Relaxed point defects in Zr7O11N2 (P1)

Each is one defect in a periodic cell, named by the atoms that it adds and removes. Nearby atoms may have rearranged, and its site needn't be the most stable one. Unless it was free, the lattice is the bulk crystal's, which may come from another functional.

Ti in place of one Zr atom (N8O44TiZr27, charge +3, atomic moments summing to 0.7 μB), relaxed in HSE06:
80
Lattice="5.6535 -1.7176 -7.5088 5.6558 -7.7042 0.0214 -10.5047 -7.7318 -0.0679" pbc="T T T"
Zr 3.202 -9.455 -7.522
Zr 0.575 -11.695 -7.281
Zr 2.879 -3.922 -7.251
O -0.429 -8.258 -7.064
O 7.584 -8.183 -7.054
O 6.871 -5.618 -6.971
O 4.459 -13.381 -6.941
O -3.366 -10.758 -6.742
O -3.296 -8.176 -6.729
O 4.834 -8.089 -6.678
O 4.679 -10.759 -6.645
O 1.942 -13.273 -6.397
O 4.372 -5.5 -6.342
Zr -1.842 -14.372 -6.207
O 4.667 -2.979 -6.231
O -0.242 -15.86 -6.143
O 2.215 -10.803 -6.144
Zr 0.554 -6.716 -6.129
Zr -1.804 -9.482 -5.812
Zr 6.316 -9.484 -5.781
O 2.296 -8.263 -5.845
O -0.182 -10.784 -5.495
O 2.269 -3.059 -5.52
Zr 3.569 -12.231 -5.402
Zr 6.048 -4.417 -5.402
Zr 3.866 -7.013 -5.07
Zr -4.379 -7.119 -5.019
O -0.327 -13.542 -4.94
O 2.146 -5.939 -4.828
O -2.839 -13.296 -4.646
O -0.393 -5.612 -4.56
Zr 1.312 -9.766 -4.546
O 7.883 -8.264 -4.474
Zr 3.854 -1.911 -4.492
O -0.09 -8.256 -4.446
O -2.447 -10.758 -4.253
O -2.716 -8.258 -4.257
O 5.786 -10.811 -4.218
O 5.23 -8.354 -4.203
O 5.185 -5.785 -3.894
O -2.917 -5.745 -3.897
O -5.083 -10.968 -3.819
O 3.083 -10.837 -3.763
Zr -1.236 -12.363 -3.494
N -5.317 -8.356 -3.48
Zr 1.299 -4.704 -3.45
Zr -1.281 -7.029 -3.134
Zr 6.825 -6.995 -3.136
O 0.649 -10.66 -2.786
Zr -3.645 -9.582 -2.823
O 2.997 -3.059 -2.823
Zr 4.817 -9.808 -2.728
N 3.151 -8.358 -2.351
O 0.485 -13.241 -2.324
N -2.082 -13.897 -2.174
Zr -5.946 -12.187 -2.226
O 2.886 -5.637 -2.208
Zr -3.502 -4.41 -2.213
N 0.392 -6.198 -2.064
O -1.773 -11.25 -1.806
O -1.529 -8.575 -1.752
O 0.577 -3.511 -1.821
O 0.851 -0.906 -1.788
Zr -5.866 -7.306 -1.614
O -4.677 -13.727 -1.411
O -4.267 -11.133 -1.417
O -2.242 -5.972 -1.353
Ti 1.962 -7.049 -1.342
O -1.836 -3.37 -1.327
N 3.788 -8.325 -1.162
N -4.152 -8.47 -1.019
Zr -0.245 -10.247 -0.821
Zr 2.222 -2.552 -0.832
Zr -2.856 -12.572 -0.646
Zr -0.476 -4.844 -0.592
O -6.81 -8.85 -0.53
O 1.231 -8.739 -0.439
N -6.667 -11.497 -0.261
N -4.235 -3.746 -0.163
Zr -4.834 -15.377 -0.077

Ti in place of one Zr atom (N8O44TiZr27, charge +2), relaxed in HSE06:
80
Lattice="5.6535 -1.7176 -7.5088 5.6558 -7.7042 0.0214 -10.5047 -7.7318 -0.0679" pbc="T T T"
Zr 3.204 -9.457 -7.513
Zr 0.574 -11.686 -7.262
Zr 2.897 -3.885 -7.285
O -0.423 -8.256 -7.059
O 7.625 -8.211 -7.071
O 6.869 -5.642 -6.977
O 4.456 -13.389 -6.938
O -3.383 -10.778 -6.739
O 4.667 -10.772 -6.65
O -3.294 -8.178 -6.741
O 4.831 -8.105 -6.678
O 1.939 -13.269 -6.395
O 4.373 -5.522 -6.32
Zr -1.85 -14.39 -6.215
O 4.657 -2.981 -6.231
O -0.233 -15.86 -6.145
O 2.215 -10.793 -6.122
Zr 0.563 -6.714 -6.125
Zr -1.812 -9.503 -5.833
Zr 6.338 -9.493 -5.808
O 2.298 -8.262 -5.846
O -0.17 -10.772 -5.481
O 2.275 -3.077 -5.504
Zr 3.565 -12.235 -5.399
Zr 6.016 -4.443 -5.414
Zr -4.37 -7.13 -5.028
Zr 3.856 -7.039 -5.016
O -0.326 -13.553 -4.932
O 2.134 -5.952 -4.802
O -2.848 -13.291 -4.652
O -0.399 -5.604 -4.569
Zr 1.328 -9.75 -4.504
O 7.912 -8.247 -4.482
Zr 3.859 -1.908 -4.491
O -0.072 -8.245 -4.43
O -2.712 -8.265 -4.272
O -2.423 -10.75 -4.244
O 5.765 -10.797 -4.223
O 5.292 -8.347 -4.226
O -2.918 -5.757 -3.896
O 5.176 -5.784 -3.873
O -5.069 -10.97 -3.828
O 3.085 -10.862 -3.756
Zr -1.229 -12.363 -3.496
N -5.303 -8.357 -3.476
Zr 1.276 -4.683 -3.455
Zr -1.269 -7.029 -3.131
Zr 6.822 -6.997 -3.143
O 0.632 -10.69 -2.787
Zr -3.629 -9.576 -2.819
O 3.022 -2.986 -2.805
Zr 4.759 -9.77 -2.737
N 3.109 -8.311 -2.474
O 0.488 -13.256 -2.313
N -2.079 -13.901 -2.177
Zr -5.948 -12.166 -2.224
O 2.855 -5.529 -2.183
Zr -3.5 -4.419 -2.198
N 0.39 -6.202 -2.08
O -1.774 -11.262 -1.801
O -1.55 -8.587 -1.761
O 0.57 -3.494 -1.82
O 0.848 -0.893 -1.79
Zr -5.869 -7.31 -1.61
O -4.672 -13.703 -1.414
O -4.264 -11.117 -1.411
Ti 2.035 -7.092 -1.417
O -2.247 -5.985 -1.349
O -1.833 -3.39 -1.321
N 3.786 -8.341 -1.155
N -4.158 -8.469 -1.007
Zr -0.242 -10.259 -0.812
Zr 2.214 -2.554 -0.827
Zr -2.865 -12.58 -0.648
Zr -0.464 -4.866 -0.595
O -6.825 -8.832 -0.495
O 1.21 -8.744 -0.41
N -6.661 -11.477 -0.242
N -4.242 -3.755 -0.174
Zr 5.627 -7.653 -0.045

Ti in place of one Zr atom (N8O44TiZr27, charge +1, atomic moments summing to 0.7 μB), relaxed in HSE06:
80
Lattice="5.6535 -1.7176 -7.5088 5.6558 -7.7042 0.0214 -10.5047 -7.7318 -0.0679" pbc="T T T"
Zr 0.557 -11.676 -7.261
Zr 2.981 -3.918 -7.254
O -0.505 -8.188 -7.092
O 4.454 -13.338 -6.991
O 7.499 -8.195 -7.05
O 6.865 -5.61 -6.919
O -3.378 -10.756 -6.694
O 4.765 -10.736 -6.708
O -3.259 -8.118 -6.672
O 4.748 -8.116 -6.621
O 1.944 -13.211 -6.363
O 4.363 -5.505 -6.33
O -0.232 -15.872 -6.156
Zr -1.901 -14.451 -6.238
Zr 0.567 -6.651 -6.182
O 2.292 -10.696 -6.124
O 2.169 -8.139 -6.084
O 4.668 -3.015 -6.102
Zr -1.75 -9.458 -5.776
Zr 6.314 -9.361 -5.71
O -0.133 -10.722 -5.574
O 2.212 -3 -5.587
Zr 3.593 -12.193 -5.423
Zr 5.995 -4.472 -5.366
Zr -4.344 -7.113 -5.032
Zr 3.705 -7.062 -4.976
O -0.319 -13.568 -4.949
O 2.099 -5.812 -4.899
O -2.836 -13.328 -4.62
O -0.407 -5.565 -4.62
Zr 1.422 -9.627 -4.475
O -0.223 -8.269 -4.5
O 7.902 -8.252 -4.453
Zr 3.81 -1.968 -4.471
O -2.287 -10.812 -4.245
O -2.88 -8.377 -4.165
O 5.315 -8.22 -4.168
O 5.694 -10.711 -4.14
O -2.893 -5.792 -3.939
O 5.169 -5.71 -3.853
O 3.052 -10.936 -3.732
O -4.982 -10.832 -3.743
Zr -1.149 -12.418 -3.499
N -5.587 -8.164 -3.498
N 2.737 -8.319 -3.368
Zr 1.207 -4.663 -3.423
Zr -1.254 -6.984 -3.151
Zr 6.811 -6.969 -3.09
O 0.598 -10.723 -2.852
Zr 4.498 -9.601 -2.765
O 3.007 -3.087 -2.849
Zr -3.248 -9.822 -2.656
O 0.507 -13.253 -2.314
Zr -5.962 -12.171 -2.208
O 2.942 -5.702 -2.24
Zr -3.478 -4.431 -2.195
N -2.052 -13.856 -2.142
N 0.329 -6.148 -2.146
O -1.828 -11.177 -1.824
O -1.541 -8.611 -1.794
O 0.651 -3.531 -1.758
Ti 2.374 -7.44 -1.675
O 0.891 -0.877 -1.749
Zr -5.884 -7.278 -1.526
O -4.645 -13.732 -1.385
O -4.24 -11.199 -1.355
O -2.264 -6 -1.36
O -1.801 -3.384 -1.35
N -4.161 -8.517 -1.084
N 3.912 -8.364 -0.994
Zr -0.171 -10.218 -0.862
Zr 2.176 -2.532 -0.792
O 1.357 -8.831 -0.731
Zr -2.845 -12.607 -0.603
Zr -0.382 -4.903 -0.601
O -6.826 -8.832 -0.514
N -6.684 -11.487 -0.257
N -4.232 -3.75 -0.215
Zr -4.851 -15.415 -0.049
Zr -2.434 -7.705 -0.034

Ti in place of one Zr atom (N8O44TiZr27), loosely relaxed in HSE06:
80
Lattice="5.6535 -1.7176 -7.5088 5.6558 -7.7042 0.0214 -10.5047 -7.7318 -0.0679" pbc="T T T"
Zr -4.824 -9.433 -7.568
Zr 0.561 -11.677 -7.242
Zr 2.967 -3.921 -7.242
O -0.481 -8.224 -7.124
O 4.438 -13.357 -6.953
O 7.558 -8.24 -7.039
O 6.849 -5.657 -6.935
O -3.356 -10.785 -6.71
O 4.762 -10.748 -6.697
O -3.268 -8.134 -6.677
O 4.782 -8.102 -6.611
O 1.933 -13.218 -6.373
O 4.339 -5.49 -6.325
Zr -1.894 -14.446 -6.229
Zr 0.559 -6.674 -6.186
O -0.23 -15.867 -6.132
O 2.282 -10.711 -6.08
O 2.186 -8.147 -6.079
O 4.694 -2.988 -6.095
Zr -1.752 -9.418 -5.717
Zr 6.336 -9.369 -5.7
O -0.184 -10.746 -5.551
O 2.23 -3.007 -5.579
Zr 3.583 -12.212 -5.404
Zr 5.978 -4.498 -5.381
Zr -4.386 -7.115 -5.002
Zr 3.705 -7.082 -4.956
O -0.338 -13.553 -4.939
O 2.093 -5.828 -4.891
O -2.847 -13.296 -4.631
O -0.405 -5.574 -4.607
Zr 1.437 -9.619 -4.461
O -0.18 -8.255 -4.505
O 7.911 -8.247 -4.433
Zr 3.858 -1.931 -4.445
O -2.39 -10.727 -4.197
O -2.763 -8.267 -4.213
O 5.319 -8.26 -4.163
O 5.709 -10.726 -4.149
O -2.902 -5.762 -3.919
O 5.163 -5.775 -3.866
O -5.051 -10.98 -3.759
O 3.075 -10.934 -3.71
Zr -1.205 -12.345 -3.505
N -5.328 -8.369 -3.469
N 2.745 -8.325 -3.357
Zr 1.214 -4.67 -3.418
Zr -1.253 -6.979 -3.124
Zr 6.814 -6.97 -3.086
O 0.603 -10.721 -2.862
Zr -3.643 -9.596 -2.797
Zr 4.525 -9.63 -2.753
O 2.993 -3.081 -2.832
O 0.508 -13.285 -2.362
N -2.062 -13.869 -2.162
Zr -5.968 -12.198 -2.194
O 2.931 -5.71 -2.244
Zr -3.508 -4.427 -2.193
N 0.328 -6.113 -2.127
O -1.769 -11.245 -1.798
O -1.523 -8.57 -1.77
O 0.602 -3.487 -1.767
O 0.902 -0.863 -1.741
Ti 2.387 -7.46 -1.643
Zr -5.877 -7.316 -1.603
O -4.654 -13.719 -1.381
O -4.26 -11.143 -1.38
O -2.273 -5.994 -1.348
O -1.83 -3.387 -1.336
N -4.148 -8.481 -0.996
N 3.922 -8.371 -0.984
Zr -0.223 -10.224 -0.868
Zr 2.183 -2.548 -0.804
O 1.359 -8.842 -0.744
Zr -2.842 -12.571 -0.634
O -6.796 -8.889 -0.621
Zr -0.42 -4.888 -0.606
N -6.689 -11.517 -0.246
N -4.257 -3.755 -0.212
Zr -2.429 -7.721 -0.027

Ti in place of one Zr atom (N8O44TiZr27, charge -1, atomic moments summing to 0.9 μB), loosely relaxed in HSE06:
80
Lattice="5.6535 -1.7176 -7.5088 5.6558 -7.7042 0.0214 -10.5047 -7.7318 -0.0679" pbc="T T T"
Zr 11.281 -9.425 -7.484
Zr 0.587 -11.733 -7.215
O -0.532 -8.167 -7.155
Zr 2.973 -3.926 -7.217
O 7.536 -8.223 -7.053
O 6.858 -5.665 -6.954
O 4.424 -13.235 -6.856
O -3.408 -10.815 -6.701
O 4.798 -10.654 -6.729
O -3.253 -8.176 -6.669
O 4.755 -8.072 -6.625
O 1.758 -13.357 -6.474
O 4.37 -5.479 -6.342
Zr -1.876 -14.42 -6.211
Zr 0.558 -6.701 -6.212
O -0.231 -15.851 -6.134
O 2.148 -8.185 -6.107
O 4.65 -2.982 -6.055
O 2.355 -10.79 -6.044
Zr 6.36 -9.363 -5.791
Zr -1.745 -9.439 -5.725
O -0.152 -10.74 -5.573
O 2.186 -3.019 -5.507
Zr 5.961 -4.504 -5.393
Zr 3.944 -11.96 -5.196
Zr 1.309 -14.777 -5.02
O 2.128 -5.829 -4.962
O -0.362 -13.562 -4.927
Zr 3.708 -7.123 -4.943
O -2.857 -13.272 -4.636
O -0.323 -5.714 -4.561
Zr 1.446 -9.638 -4.46
O -0.204 -8.314 -4.513
O 7.939 -8.216 -4.461
Zr 3.861 -1.915 -4.418
O 5.479 -10.926 -4.254
O -2.347 -10.701 -4.164
O 5.378 -8.352 -4.188
O -2.777 -8.243 -4.213
O -2.817 -5.7 -3.959
O 5.16 -5.821 -3.868
O -5.032 -11.005 -3.769
O 2.997 -10.88 -3.617
Zr -1.213 -12.367 -3.477
N -5.327 -8.38 -3.449
N 2.789 -8.311 -3.428
Zr 1.235 -4.767 -3.402
Zr -1.279 -7.014 -3.13
Zr 6.817 -6.986 -3.091
O 0.57 -10.735 -2.84
Zr -3.651 -9.574 -2.785
O 3.052 -2.983 -2.787
Zr 4.426 -9.531 -2.697
O 0.519 -13.331 -2.394
O 2.899 -5.612 -2.339
N -2.07 -13.905 -2.171
Zr -5.953 -12.194 -2.205
Zr -3.527 -4.451 -2.186
N 0.336 -6.175 -2.087
O -1.59 -8.622 -1.785
O 0.645 -3.525 -1.823
O -1.728 -11.338 -1.746
O 0.886 -0.858 -1.743
Zr -5.916 -7.34 -1.606
Ti 2.216 -7.341 -1.575
O -4.665 -13.718 -1.372
O -4.23 -11.131 -1.413
O -2.281 -6.03 -1.373
O -1.824 -3.425 -1.326
N -4.177 -8.491 -0.963
N 3.925 -8.46 -0.952
Zr -0.227 -10.239 -0.847
Zr 2.181 -2.547 -0.812
Zr -2.851 -12.572 -0.564
O -6.835 -8.867 -0.552
O 1.339 -8.864 -0.6
Zr -0.429 -4.867 -0.608
N -6.688 -11.518 -0.255
N -4.278 -3.798 -0.235
Zr -2.463 -7.733 -0.025

Ti in place of one Zr atom (N8O44TiZr27, charge -2), relaxed in HSE06:
80
Lattice="5.6535 -1.7176 -7.5088 5.6558 -7.7042 0.0214 -10.5047 -7.7318 -0.0679" pbc="T T T"
Zr 3.214 -9.5 -7.518
Zr 11.293 -9.41 -7.474
Zr 0.591 -11.734 -7.23
O -0.526 -8.17 -7.162
Zr 2.937 -3.879 -7.233
O 7.572 -8.245 -7.031
O 4.409 -13.232 -6.866
O 6.862 -5.684 -6.945
O -3.414 -10.827 -6.715
O 4.836 -10.67 -6.706
O -3.243 -8.193 -6.659
O 4.746 -8.083 -6.63
O 1.7 -13.402 -6.529
O 4.346 -5.506 -6.36
Zr 0.583 -6.71 -6.253
Zr -1.89 -14.429 -6.207
O -0.236 -15.865 -6.133
O 2.16 -8.216 -6.075
O 4.649 -2.996 -6.085
O 2.365 -10.843 -6.044
Zr 6.345 -9.349 -5.784
Zr -1.715 -9.397 -5.679
O -0.143 -10.749 -5.576
O 2.208 -2.973 -5.528
Zr 5.951 -4.521 -5.432
Zr 3.988 -11.965 -5.102
Zr 1.314 -14.77 -5.018
Zr 3.705 -7.089 -4.986
O -0.37 -13.571 -4.913
O 2.117 -5.831 -4.941
O -2.868 -13.259 -4.621
O -0.334 -5.815 -4.633
Zr 1.418 -9.66 -4.486
O -0.205 -8.351 -4.517
O 7.928 -8.209 -4.432
Zr 3.874 -1.915 -4.426
O 5.551 -10.902 -4.264
O -2.318 -10.68 -4.155
O 5.328 -8.329 -4.191
O -2.754 -8.199 -4.192
O -2.952 -5.668 -4.021
O 5.137 -5.81 -3.869
O -5.015 -10.997 -3.804
O 3.026 -10.789 -3.632
Zr -1.193 -12.368 -3.468
N -5.31 -8.37 -3.455
N 2.72 -8.244 -3.358
Zr 1.092 -4.825 -3.371
Zr 6.815 -6.97 -3.088
Zr -1.296 -6.916 -3.088
O 0.587 -10.749 -2.859
Zr -3.622 -9.553 -2.779
O 3.103 -2.954 -2.764
Zr 4.422 -9.462 -2.652
O -5.123 -5.603 -2.373
O 2.909 -5.636 -2.254
N -2.069 -13.916 -2.172
Zr -5.944 -12.172 -2.22
Zr -3.435 -4.449 -2.231
N 0.451 -6.436 -2.013
O -1.723 -11.338 -1.752
O -1.631 -8.654 -1.769
O 0.696 -3.576 -1.804
O 0.819 -0.885 -1.763
Ti 2.209 -7.329 -1.681
Zr -5.897 -7.337 -1.617
O -4.655 -13.713 -1.373
O -4.23 -11.124 -1.44
O -2.342 -6.056 -1.302
O -1.832 -3.309 -1.298
N -4.182 -8.487 -0.953
N 3.889 -8.349 -0.956
Zr -0.22 -10.25 -0.85
Zr 2.199 -2.569 -0.791
O 1.337 -8.85 -0.664
Zr -0.492 -4.906 -0.711
Zr -2.836 -12.563 -0.555
O -6.827 -8.872 -0.572
N -6.68 -11.526 -0.246
N -4.257 -3.77 -0.231

Ti in place of one Zr atom (N8O44TiZr27, charge -3, atomic moments summing to 0.9 μB), loosely relaxed in HSE06:
80
Lattice="5.6535 -1.7176 -7.5088 5.6558 -7.7042 0.0214 -10.5047 -7.7318 -0.0679" pbc="T T T"
Zr 3.213 -9.504 -7.514
Zr 11.294 -9.424 -7.483
Zr 0.579 -11.733 -7.232
O -0.525 -8.185 -7.162
Zr 2.959 -3.899 -7.218
O 7.55 -8.243 -7.006
O 6.859 -5.681 -6.96
O 4.392 -13.245 -6.868
O -3.409 -10.829 -6.71
O 4.838 -10.679 -6.711
O -3.231 -8.183 -6.659
O 4.73 -8.091 -6.626
O 1.688 -13.399 -6.532
O 4.353 -5.49 -6.36
Zr 0.581 -6.714 -6.257
Zr -1.894 -14.427 -6.208
O -0.238 -15.864 -6.144
O 2.138 -8.211 -6.1
O 4.657 -2.988 -6.063
O 2.366 -10.838 -6.043
Zr 6.334 -9.362 -5.771
Zr -1.706 -9.393 -5.674
O -0.15 -10.754 -5.583
O 2.214 -2.972 -5.51
Zr 5.949 -4.524 -5.43
Zr 3.979 -11.975 -5.095
Zr 1.316 -14.782 -5.027
Zr 3.692 -7.119 -4.957
O -0.372 -13.579 -4.909
O 2.107 -5.836 -4.949
O -2.865 -13.253 -4.632
O -0.34 -5.812 -4.635
Zr 1.447 -9.634 -4.47
O -0.201 -8.346 -4.511
O 7.966 -8.189 -4.42
Zr 3.874 -1.908 -4.424
O 5.545 -10.891 -4.27
O 5.391 -8.322 -4.186
O -2.752 -8.211 -4.194
O -2.314 -10.679 -4.149
O -2.983 -5.689 -4.042
O 5.145 -5.809 -3.871
O -5.014 -10.999 -3.797
O 3.017 -10.819 -3.629
Zr -1.176 -12.357 -3.467
N -5.301 -8.368 -3.457
N 2.803 -8.296 -3.434
Zr 1.087 -4.823 -3.373
Zr 6.822 -6.962 -3.086
Zr -1.303 -6.891 -3.078
O 0.578 -10.757 -2.864
Zr -3.618 -9.554 -2.772
O 3.108 -2.925 -2.758
Zr 4.433 -9.488 -2.674
O -5.135 -5.607 -2.369
O 2.882 -5.585 -2.321
N -2.063 -13.895 -2.168
Zr -5.966 -12.18 -2.227
Zr -3.429 -4.469 -2.242
N 0.408 -6.337 -2.013
O -1.73 -11.33 -1.754
O -1.636 -8.646 -1.765
O 0.649 -3.526 -1.824
O 0.889 -0.853 -1.752
Zr -5.9 -7.339 -1.618
Ti 2.214 -7.319 -1.581
O -4.659 -13.711 -1.376
O -4.231 -11.122 -1.439
O -2.365 -6.068 -1.297
O -1.87 -3.331 -1.295
N -4.189 -8.49 -0.954
N 3.949 -8.423 -0.945
Zr -0.209 -10.258 -0.846
Zr 2.187 -2.564 -0.803
Zr -0.518 -4.894 -0.724
Zr -2.843 -12.555 -0.559
O -6.827 -8.88 -0.584
O 1.354 -8.881 -0.639
N -6.687 -11.526 -0.249
N -4.272 -3.788 -0.228

Ti in place of one Zr atom (N8O44TiZr27, charge -4, atomic moments summing to 1.6 μB), loosely relaxed in HSE06:
80
Lattice="5.6535 -1.7176 -7.5088 5.6558 -7.7042 0.0214 -10.5047 -7.7318 -0.0679" pbc="T T T"
Zr 0.62 -11.642 -7.275
Zr 2.98 -3.905 -7.281
O -0.425 -8.307 -7.109
O 7.578 -8.251 -7.043
O 4.43 -13.526 -6.888
O 6.839 -5.731 -6.875
O -3.25 -8.128 -6.698
O -3.247 -10.76 -6.586
O 4.788 -8.13 -6.643
O 4.884 -10.73 -6.491
O 1.813 -13.268 -6.39
O 4.3 -5.513 -6.365
Zr -1.871 -14.424 -6.228
Zr 0.591 -6.675 -6.203
O -0.229 -15.889 -6.143
O 2.194 -8.134 -6.114
O 4.668 -2.977 -6.05
O 2.181 -10.655 -6.009
Zr -1.746 -9.42 -5.725
Zr 6.347 -9.381 -5.679
O -0.269 -10.837 -5.562
O 2.248 -3.014 -5.559
Zr 3.529 -12.192 -5.535
Zr 5.942 -4.504 -5.441
Zr -4.373 -7.143 -5.043
Zr 3.691 -7.129 -4.982
O -0.359 -13.622 -4.908
O 2.086 -5.837 -4.905
O -2.843 -13.226 -4.615
O -0.416 -5.512 -4.59
O -0.173 -8.233 -4.503
Zr 1.449 -9.564 -4.395
O 7.95 -8.203 -4.432
Zr 3.854 -1.92 -4.434
O -2.76 -8.247 -4.215
O 5.351 -8.218 -4.181
O -2.33 -10.648 -4.091
O 5.823 -10.637 -4.027
O -2.948 -5.76 -3.981
O 5.141 -5.747 -3.9
O -5.028 -10.963 -3.775
O 3.097 -10.946 -3.719
Zr -1.178 -12.316 -3.538
N -5.318 -8.365 -3.475
N 2.799 -8.337 -3.448
Zr 1.215 -4.662 -3.431
Zr -1.268 -6.927 -3.142
Zr 6.818 -6.922 -3.084
O 0.604 -10.719 -2.876
Zr -3.662 -9.572 -2.802
Zr 4.45 -9.566 -2.767
O 3.014 -3.03 -2.837
O 0.51 -13.285 -2.376
O 2.899 -5.635 -2.314
N -2.064 -13.878 -2.154
Zr -3.524 -4.415 -2.21
N 0.34 -6.155 -2.122
Zr 4.505 -4.442 -2.144
O -1.681 -11.358 -1.801
O -1.44 -8.57 -1.797
O 0.994 -0.851 -1.77
O 0.684 -3.605 -1.725
Zr -5.914 -7.304 -1.618
Ti 2.211 -7.319 -1.537
O -4.675 -13.712 -1.413
O -4.276 -11.128 -1.428
O -2.255 -5.996 -1.411
O -1.817 -3.412 -1.369
N -4.158 -8.423 -1.029
N 3.933 -8.443 -0.994
Zr -0.349 -10.199 -0.773
Zr 2.122 -2.523 -0.756
O -6.784 -8.913 -0.679
Zr -2.875 -12.505 -0.622
O 1.319 -8.87 -0.644
Zr -0.456 -4.901 -0.608
N -6.688 -11.537 -0.243
N -4.261 -3.789 -0.231
Zr -2.412 -7.873 -0.029
Zr 0.006 -0.085 -0.039
